Relaxed structures: I41md TaP(001) on P21/c ZrO2(11-1)

4 cells of TaP(001) on 1 of ZrO2(11-1), with [100] along [101]; the film is strained by +2.4% and −1.3% in the plane and −0.2% along its normal. The learned potential PET-MAD placed the film on the substrate, for up to three pairs of terminations. DFT then relaxed up to 6 Å on each side of the interface, with the rest of the substrate held and the rest of the film rigid, and the same atoms of each slab alone.

The interface (48 O, 20 P, 20 Ta and 24 Zr atoms), relaxed in r2SCAN+rVV10:
112
Lattice="6.7735 0 0 3.2502 6.5664 0 0 0 46.08" pbc="T T F"
O 4.405 2.139 7.132
O 1.409 1.271 7.58
O 6.147 4.508 7.668
Zr 6.158 2.23 8.024
O 6.006 0.114 8.06
O 3.123 4.295 8.281
Zr 4.511 5.889 8.299
Zr 3.013 2.236 8.563
Zr 7.934 5.181 8.578
O 3.235 0.074 9.094
O 7.782 3.197 9.278
O 4.978 2.363 9.63
O 4.263 6.176 10.268
O 8.239 5.456 10.66
O 2.769 2.034 10.854
Zr 6.24 6.392 11.199
O 6.053 4.342 11.348
Zr 8.021 3.399 11.435
Zr 4.729 2.778 11.622
O 6.696 1.851 11.751
Zr 9.738 6.395 11.893
O 3.222 4.189 12.215
O 4.497 0.752 12.398
O 4.926 6.53 12.776
O 7.801 3.821 13.46
O 4.98 3.032 13.838
O 9.509 6.17 14.028
Zr 2.99 3.955 14.359
O 2.789 1.919 14.514
Zr 4.752 1.017 14.622
Zr 1.475 0.35 14.78
O 6.688 6.014 14.888
Zr 6.487 3.979 15.044
O 6.742 1.763 15.375
O 4.497 4.901 15.565
O 8.45 4.113 15.942
O 4.551 1.404 16.627
O 1.73 0.616 17.005
O 6.259 3.754 17.195
Zr 6.514 1.538 17.526
O 9.563 6.069 17.681
Zr 4.752 5.167 17.789
Zr 8.249 4.5 17.947
O 3.438 3.598 18.055
Zr 3.237 1.562 18.21
O 6.742 5.913 18.542
O 1.247 2.485 18.732
O 5.2 1.696 19.109
O 4.551 5.554 19.794
O 8.484 4.77 20.167
O 3.003 1.323 20.356
Zr 6.494 5.685 20.723
Zr 1.514 2.756 20.914
O 6.316 3.655 20.962
Zr 4.991 2.043 21.099
O 6.957 1.181 21.195
Zr 3.225 5.727 21.394
O 3.514 3.516 21.622
O 4.753 0.042 21.916
O 5.215 5.906 22.369
O 8.182 3.033 22.94
O 5.085 2.251 23.279
O 2.958 5.419 23.51
Zr 3.307 3.272 23.786
Zr 5.007 0.264 24.316
Zr 6.651 3.202 24.316
Zr 4.849 6.221 24.405
O 3.044 1.183 24.551
O 6.958 1.191 24.677
O 6.974 5.239 24.699
O 4.803 4.233 24.983
O 2.224 3.352 25.485
Ta 2.784 1.628 26.711
Ta 6.248 1.345 26.824
Ta 6.188 4.679 26.765
Ta 2.627 4.742 26.987
P 4.503 6.365 27.617
P 4.511 3.063 27.747
P 7.741 6.394 27.712
P 7.771 3.065 27.813
Ta 1.093 1.415 29.64
Ta 4.462 1.445 29.629
Ta 4.41 4.732 29.619
Ta 7.785 4.742 29.664
P 2.742 3.089 30.582
P 6.133 3.072 30.585
P 6.059 6.367 30.578
P 9.455 6.366 30.57
Ta 4.436 3.085 32.454
Ta 7.823 3.085 32.454
Ta 4.368 6.369 32.454
Ta 7.755 6.369 32.454
P 2.779 1.444 33.399
P 6.165 1.444 33.399
P 2.71 4.727 33.399
P 6.097 4.727 33.399
Ta 2.75 3.084 35.282
Ta 6.137 3.084 35.282
Ta 6.069 6.367 35.282
Ta 9.455 6.367 35.282
P 1.091 1.442 36.233
P 4.478 1.442 36.233
P 4.409 4.726 36.233
P 7.796 4.726 36.233
Ta 2.787 1.434 38.157
Ta 6.174 1.434 38.157
Ta 2.719 4.717 38.157
Ta 6.106 4.717 38.157
P 4.444 3.078 39.07
P 7.83 3.078 39.07
P 4.375 6.361 39.07
P 7.762 6.361 39.07

The strained slab of I41md TaP(001) alone (20 P and 20 Ta atoms), relaxed in r2SCAN+rVV10:
40
Lattice="6.7735 0 0 3.2502 6.5664 0 0 0 25.6" pbc="T T F"
Ta 2.737 1.497 6.652
Ta 6.124 1.496 6.652
Ta 2.67 4.779 6.653
Ta 6.054 4.78 6.652
P 4.397 3.138 7.444
P 7.783 3.138 7.443
P 4.328 6.421 7.444
P 7.715 6.421 7.443
Ta 1.044 1.496 9.376
Ta 4.431 1.496 9.376
Ta 4.363 4.779 9.376
Ta 7.75 4.779 9.376
P 2.703 3.138 10.319
P 6.09 3.138 10.319
P 6.022 6.421 10.319
P 9.409 6.421 10.319
Ta 4.397 3.137 12.191
Ta 7.784 3.137 12.191
Ta 4.329 6.42 12.191
Ta 7.715 6.42 12.191
P 2.739 1.496 13.136
P 6.126 1.496 13.136
P 2.671 4.779 13.136
P 6.057 4.779 13.136
Ta 2.711 3.136 15.019
Ta 6.097 3.136 15.019
Ta 6.029 6.419 15.019
Ta 9.416 6.419 15.019
P 1.051 1.494 15.97
P 4.438 1.494 15.97
P 4.37 4.777 15.97
P 7.756 4.777 15.97
Ta 2.748 1.486 17.893
Ta 6.134 1.486 17.893
Ta 2.679 4.769 17.893
Ta 6.066 4.769 17.893
P 4.404 3.13 18.807
P 7.791 3.13 18.807
P 4.336 6.413 18.807
P 7.722 6.413 18.807
